Relaxed crystal structures

GaVO4 (I-4), relaxed in r2SCAN+rVV10:
{"group": "I-4", "cell": {"a": 5.187, "c": 8.025}, "sites": [["Ga", "2a", 0, 0, 0], ["V", "2c", 0, 0.5, 0.25], ["O", "8g", 0.126, 0.2604, 0.1296]]}
